Relaxed structures: P42/mnm MoO2(100) on Pn-3m SiC2N4(111)

6 cells of MoO2(100) on 1 of SiC2N4(111), with [013] along [10-1]; the film is strained by +0.2% and −4.4% in the plane and +2.8% along its normal. The learned potential PET-MAD placed the film on the substrate, for up to three pairs of terminations. DFT then relaxed up to 6 Å on each side of the interface, with the rest of the substrate held and the rest of the film rigid, and the same atoms of each slab alone.

The interface (20 C, 30 Mo, 40 N, 60 O and 10 Si atoms), relaxed in r2SCAN+rVV10:
160
Lattice="9.3895 0 0 -4.6948 8.1316 0 0 0 44.8" pbc="T T F"
N 8.793 0.703 7.194
C 9.077 0.356 8.289
N -1.151 3.871 8.43
N 6.001 3.001 8.51
C 7.084 3.463 8.493
N 1.425 5.08 8.645
N 3.278 3.529 8.712
C 2.34 4.25 8.691
Si -0.212 5.194 8.665
N -0.926 6.671 8.667
N 4.189 0.91 8.823
C -0.659 7.87 8.767
Si 4.546 2.525 9.262
N -4.589 8.114 9.428
N 4.724 2.707 10.879
Si 0.005 -0.001 11.062
N -0.004 1.574 11.699
N -3.327 7.349 11.704
N 3.327 7.348 11.694
C 0 2.711 12.076
C 4.695 2.711 12.076
C -2.347 6.776 12.076
C 2.347 6.776 12.076
N 0 3.844 12.477
N -1.366 6.21 12.477
N 1.366 6.21 12.477
Si 0 5.421 13.035
N 4.695 2.711 13.278
N 0 5.421 14.708
Si 4.695 2.711 14.951
N 3.329 1.922 15.509
N 6.061 1.922 15.509
N 4.695 4.288 15.509
C 2.347 1.355 15.909
C 7.042 1.355 15.909
C 0 5.421 15.909
C 4.695 5.421 15.909
N 1.366 0.789 16.31
N 8.024 0.789 16.31
N 4.695 6.554 16.31
Si 0 0 16.868
N 0 5.421 17.111
N 0 0 18.541
Si 0 5.421 18.784
N -1.366 4.632 19.342
N 1.366 4.632 19.342
N 0 6.998 19.342
C 0 0 19.743
C 4.695 0 19.743
C -2.347 4.066 19.743
C 2.347 4.066 19.743
N 3.343 3.505 20.11
N 4.71 1.131 20.151
N 6.077 3.502 20.189
Si 4.69 2.711 20.724
N 0.038 0.067 20.942
N -2.613 6.713 22.113
N 4.613 2.72 22.416
Si -4.116 7.446 22.362
C -1.744 5.996 22.552
N 1.845 5.46 22.651
C 2.968 5.899 22.719
N 4.104 6.297 22.746
N 0.647 2.965 22.835
N -0.878 5.256 22.939
C 0.651 1.803 23.145
C 3.959 2.87 23.428
Si 0.599 4.584 23.365
N 0.661 0.623 23.481
N 3.335 3.013 24.457
O 6.248 0.581 24.814
O -3.279 6.069 24.857
O -0.944 7.66 24.863
O 0.81 4.543 25.004
O -1.254 2.738 25.175
O 3.373 5.702 25.402
Mo 2.567 3.963 26.031
Mo 7.318 1.324 26.095
Mo 4.999 0.01 26.249
Mo 0.386 2.908 26.234
Mo 5.001 5.585 26.231
Mo -1.961 6.719 26.214
O -0.264 1.114 26.994
O 4.444 3.86 26.998
O 2.06 2.392 27.104
O -2.583 5.053 27.056
O -0.225 6.504 27.136
O 2.052 7.767 27.082
O 4.365 1.194 27.6
O 6.773 2.37 27.564
O 2.1 5.07 27.625
O -2.611 7.838 27.555
O -0.249 3.879 27.701
O 4.44 6.604 27.735
Mo 5.148 2.813 28.631
Mo 0.459 0.119 28.657
Mo 2.586 1.305 28.661
Mo -2.108 3.993 28.658
Mo 0.497 5.481 28.707
Mo 2.594 6.698 28.665
O 8.047 0.25 29.622
O 3.358 2.964 29.621
O -1.349 5.644 29.627
O 0.958 1.702 29.71
O 5.652 4.391 29.7
O 0.979 7.097 29.726
O 3.32 0.271 30.131
O 5.697 1.659 30.122
O -1.378 2.985 30.141
O -3.687 7.098 30.145
O 1.006 4.372 30.18
O 3.313 5.698 30.159
Mo 5.052 0.035 31.178
Mo 7.399 1.39 31.178
Mo 0.357 2.745 31.178
Mo 2.704 4.101 31.178
Mo 5.052 5.456 31.178
Mo -1.991 6.811 31.178
O -0.292 1.149 32.255
O 2.055 2.505 32.255
O 4.402 3.86 32.255
O -2.64 5.215 32.255
O -0.292 6.57 32.255
O 2.055 7.926 32.255
O 4.408 1.142 32.67
O 6.755 2.497 32.67
O -0.287 3.852 32.67
O 2.061 5.207 32.67
O 4.408 6.563 32.67
O -2.634 7.918 32.67
Mo 0.345 0.051 33.671
Mo 2.692 1.407 33.671
Mo 5.04 2.762 33.671
Mo -2.003 4.117 33.671
Mo 0.345 5.473 33.671
Mo 2.692 6.828 33.671
O 8.022 0.302 34.794
O 0.98 1.658 34.794
O 3.327 3.013 34.794
O 5.675 4.368 34.794
O -1.368 5.723 34.794
O 0.98 7.079 34.794
O 3.291 0.364 35.314
O 5.639 1.719 35.314
O -1.404 3.075 35.314
O 0.944 4.43 35.314
O 3.291 5.785 35.314
O -3.751 7.14 35.314
Mo 5.051 0.03 36.164
Mo 7.399 1.386 36.164
Mo 0.357 2.741 36.164
Mo 2.704 4.096 36.164
Mo 5.051 5.452 36.164
Mo -1.991 6.807 36.164
O 6.336 0.509 37.489
O -0.706 1.864 37.489
O 1.642 3.22 37.489
O 3.989 4.575 37.489
O -3.053 5.93 37.489
O -0.706 7.285 37.489

The strained slab of P42/mnm MoO2(100) alone (30 Mo and 60 O atoms), relaxed in r2SCAN+rVV10:
90
Lattice="9.3895 0 0 -4.6948 8.1316 0 0 0 25.92" pbc="T T F"
O 6.114 1.038 6.761
O -0.88 2.4 6.759
O 1.418 3.75 6.762
O 3.815 5.109 6.758
O -3.276 6.459 6.761
O -0.88 7.821 6.758
Mo 7.53 1.329 8.031
Mo 2.835 4.04 8.031
Mo -1.86 6.751 8.031
Mo 5.14 0.054 8.099
Mo 0.445 2.764 8.099
Mo 5.14 5.475 8.099
O -0.027 0.948 8.711
O 2.248 2.266 8.717
O 4.668 3.659 8.711
O -2.447 4.977 8.717
O -0.027 6.37 8.711
O 2.248 7.687 8.717
O 4.523 1.116 9.513
O 6.955 2.331 9.455
O -0.171 3.826 9.513
O 2.26 5.042 9.455
O 4.523 6.537 9.513
O -2.435 7.753 9.455
Mo 0.583 0.098 10.483
Mo 2.69 1.306 10.491
Mo 5.277 2.808 10.483
Mo -2.005 4.017 10.491
Mo 0.583 5.519 10.483
Mo 2.69 6.727 10.491
O 8.138 0.274 11.395
O 3.444 2.985 11.395
O -1.251 5.695 11.395
O 1.039 1.72 11.493
O 5.734 4.431 11.493
O 1.039 7.141 11.493
O 3.39 0.32 11.975
O 5.784 1.696 11.969
O -1.305 3.03 11.975
O 1.089 4.407 11.969
O 3.39 5.741 11.975
O -3.606 7.117 11.968
Mo 5.141 0.056 12.992
Mo 7.489 1.411 12.992
Mo 0.447 2.767 12.992
Mo 2.794 4.122 12.992
Mo 5.141 5.477 12.992
Mo -1.901 6.832 12.992
O -0.203 1.171 14.068
O 2.145 2.526 14.068
O 4.492 3.881 14.068
O -2.55 5.236 14.068
O -0.203 6.592 14.068
O 2.145 7.947 14.068
O 4.498 1.163 14.483
O 6.845 2.518 14.483
O -0.197 3.873 14.483
O 2.15 5.229 14.483
O 4.498 6.584 14.483
O -2.544 7.939 14.483
Mo 0.435 0.073 15.484
Mo 2.782 1.428 15.484
Mo 5.129 2.783 15.484
Mo -1.913 4.138 15.484
Mo 0.435 5.494 15.484
Mo 2.782 6.849 15.484
O 8.112 0.324 16.608
O 1.069 1.679 16.608
O 3.417 3.034 16.608
O 5.764 4.389 16.608
O -1.278 5.745 16.608
O 1.069 7.1 16.608
O 3.381 0.385 17.127
O 5.728 1.74 17.127
O -1.314 3.096 17.127
O 1.034 4.451 17.127
O 3.381 5.806 17.127
O -3.661 7.162 17.127
Mo 5.141 0.052 17.977
Mo 7.489 1.407 17.977
Mo 0.446 2.762 17.977
Mo 2.794 4.118 17.977
Mo 5.141 5.473 17.977
Mo -1.901 6.828 17.977
O 6.426 0.53 19.302
O -0.616 1.886 19.302
O 1.731 3.241 19.302
O 4.079 4.596 19.302
O -2.964 5.951 19.302
O -0.616 7.307 19.302
